Relaxed surfaces of SbBiOSeS (P4/nmm)

Miller indices refer to the conventional cell with roughly a = 4.0 Å, c = 14.3 Å. A slab's termination, or an adsorbate's site, needn't be the most stable one. Unless it was free, the lattice is the bulk crystal's, which may come from another functional.

A (001) slab (2 Bi, 2 O, 2 S, 2 Sb and 2 Se atoms), relaxed in r2SCAN+rVV10 with the first 4 atoms held:
10
Lattice="3.9559 0 0 0 3.9559 0 0 0 25.7009" pbc="T T F"
Sb 0.989 0.989 11.677
O 2.967 0.989 12.85
O 0.989 2.967 12.85
Sb 2.967 2.967 14.024
Se 0.989 0.989 7.181
Bi 2.967 2.967 7.863
S 2.967 2.967 10.371
S 0.989 0.989 15.33
Bi 0.989 0.989 17.838
Se 2.967 2.967 18.52

A (113) slab (10 Bi, 10 O, 10 S, 10 Sb and 10 Se atoms), relaxed in r2SCAN+rVV10 with the first 16 atoms held:
50
Lattice="5.5945 0 0 2.7972 16.4245 0 0 0 27.417" pbc="T T F"
Sb 2.797 7.555 11.907
Se 5.594 2.303 12.039
Bi 2.797 2.847 12.362
Bi 5.594 14.281 12.65
Se 2.797 14.825 12.973
Sb 5.594 9.573 13.106
S 2.797 5.009 13.647
O 1.399 7.849 13.708
O 4.196 7.849 13.708
S 2.797 10.69 13.77
Sb 5.594 6.126 14.311
Se 2.797 0.874 14.444
Bi 5.594 1.418 14.767
Bi 2.797 12.852 15.055
Se 5.594 13.395 15.378
Sb 2.797 8.144 15.51
Se 5.594 5.337 7.147
Bi 2.797 5.772 7.535
Sb 5.594 12.104 8.801
S 2.797 7.757 8.978
O 4.228 10.674 9.016
O 6.961 10.674 9.016
S 2.797 13.482 9.099
Se 2.797 3.634 9.32
Bi 5.594 4.2 9.625
Sb 5.594 8.506 9.824
Sb 2.797 11.167 10.345
Bi 2.797 15.706 10.313
Se 5.594 16.194 10.564
S 5.594 6.245 11.135
S 5.594 12.114 11.338
O 4.302 9.061 11.398
O 6.887 9.061 11.398
O 1.292 6.638 16.019
O 4.302 6.638 16.019
S 5.594 3.584 16.078
S 5.594 9.454 16.282
Se 2.797 15.929 16.853
Sb 2.797 4.532 17.072
Bi 5.594 16.418 17.104
Sb 5.594 7.192 17.593
Bi 5.594 11.498 17.792
Se 2.797 12.065 18.097
S 2.797 2.217 18.318
O 1.366 5.024 18.401
O 4.228 5.024 18.401
S 2.797 7.942 18.439
Sb 5.594 3.595 18.616
Bi 2.797 9.927 19.882
Se 5.594 10.362 20.27

A (112) slab (10 Bi, 10 O, 10 S, 10 Sb and 10 Se atoms), relaxed in r2SCAN+rVV10 with the first 18 atoms held:
50
Lattice="5.5945 0 0 0 15.1869 0 0 0 26.598" pbc="T T F"
S 0 10.312 11.088
Bi 0 3.092 11.236
Se 2.797 3.68 11.469
Sb 2.797 11.52 11.566
Sb 0 13.702 12.431
Se 0 6.355 12.529
Bi 2.797 6.943 12.762
S 2.797 14.91 12.91
O 1.399 12.096 13.299
O 4.196 12.096 13.299
S 2.797 9.281 13.688
Bi 2.797 2.061 13.836
Se 0 2.649 14.069
Sb 0 10.489 14.167
Sb 2.797 12.671 15.032
Se 2.797 5.325 15.129
Bi 0 5.913 15.362
S 0 13.879 15.51
Se 0 8.628 7.279
Bi 2.797 9.157 7.504
Sb 0 0.358 7.795
S 2.797 1.727 7.848
O 1.36 14.154 8.243
O 4.234 14.154 8.243
S 2.797 11.323 8.628
Bi 2.797 4.106 8.679
Se 0 4.649 8.858
Sb 0 12.218 9.34
Sb 2.797 14.825 9.5
Se 2.797 7.408 9.688
Bi 0 7.961 9.933
S 0 0.754 10.288
O 1.313 12.996 10.813
O 4.282 12.996 10.813
O 1.313 11.196 15.785
O 4.282 11.196 15.785
S 0 8.25 16.31
Bi 0 1.044 16.665
Se 2.797 1.596 16.91
Sb 2.797 9.367 17.098
Sb 0 11.974 17.258
Se 0 4.355 17.74
Bi 2.797 4.898 17.919
S 2.797 12.868 17.97
O 1.36 10.037 18.355
O 4.234 10.037 18.355
S 2.797 7.277 18.75
Sb 0 8.646 18.803
Bi 2.797 15.034 19.094
Se 0 0.376 19.319

A (111) slab (8 Bi, 8 O, 8 S, 8 Sb and 8 Se atoms), relaxed in r2SCAN+rVV10 with the first 16 atoms held:
40
Lattice="5.5945 0 0 2.7972 14.3933 0 0 0 24.9795" pbc="T T F"
Bi 5.594 4.077 10.715
Se 2.797 4.698 10.838
O 4.196 13.306 11.118
O 6.993 13.306 11.118
Se 5.594 7.521 11.397
Bi 2.797 8.141 11.52
S 2.797 10.609 12.009
Sb 5.594 11.883 12.262
Sb 2.797 14.185 12.718
S 2.797 1.067 12.97
Bi 2.797 3.534 13.459
Se 5.594 4.154 13.582
O 4.196 12.762 13.862
O 6.993 12.762 13.862
Se 2.797 6.977 14.141
Bi 5.594 7.598 14.264
S 2.797 2.105 7.647
Sb 5.594 0.859 7.866
Bi 2.797 4.596 8.03
Se 5.594 5.101 8.11
O 4.106 13.857 8.576
O 7.083 13.857 8.576
Se 2.797 8.056 8.698
Bi 5.594 8.666 8.805
S 5.594 11.054 9.427
Sb 2.797 12.353 9.72
Sb 2.797 0.276 9.819
S 5.594 1.617 10.249
S 5.594 10.058 14.731
Sb 2.797 11.399 15.16
Sb 5.594 13.715 15.26
S 5.594 0.621 15.552
Bi 5.594 3.009 16.174
Se 2.797 3.619 16.281
O 4.286 12.212 16.403
O 6.903 12.212 16.403
Se 5.594 6.574 16.87
Bi 2.797 7.079 16.95
Sb 5.594 10.816 17.113
S 2.797 9.571 17.332
